Relaxed crystal structures

Pb2ZnTeO6 (R-3), relaxed in r2SCAN:
{"group": "R-3", "cell": {"a": 5.695, "c": 13.757}, "sites": [["Te", "3a", 0, 0, 0], ["Zn", "3b", 0, 0, 0.5], ["Pb", "6c", 0, 0, 0.2477], ["O", "18f", 0.2027, 0.3154, 0.0815]]}

CaCd2TeO6 (Pc), relaxed in r2SCAN:
{"group": "Pn", "cell": {"a": 5.52, "b": 5.737, "c": 7.998, "beta": 90.46}, "sites": [["Te", "2a", 0, 0.7531, 0], ["Cd", "2a", -0.0002, 0.7545, 0.5012], ["Ca", "2a", 0.5179, 0.6928, 0.2456], ["Cd", "2a", 0.4855, 0.7995, 0.7581], ["O", "2a", 0.1168, 0.8167, 0.2246], ["O", "2a", 0.8785, 0.6914, 0.7754], ["O", "2a", 0.7134, 0.926, 0.0509], ["O", "2a", 0.2852, 0.571, 0.9486], ["O", "2a", 0.17, 0.0243, 0.9227], ["O", "2a", 0.8343, 0.471, 0.074]]}

Cd2ZnTeO6 (P21/c), relaxed in r2SCAN:
{"group": "P2_1/n", "cell": {"a": 5.382, "b": 5.499, "c": 7.829, "beta": 90.37}, "sites": [["Te", "2a", 0, 0, 0], ["Zn", "2d", 0, 0, 0.5], ["Cd", "4e", 0.515, 0.9539, 0.2464], ["O", "4e", 0.1094, 0.0461, 0.2348], ["O", "4e", 0.7113, 0.1957, 0.0523], ["O", "4e", 0.1876, 0.2856, 0.9362]]}
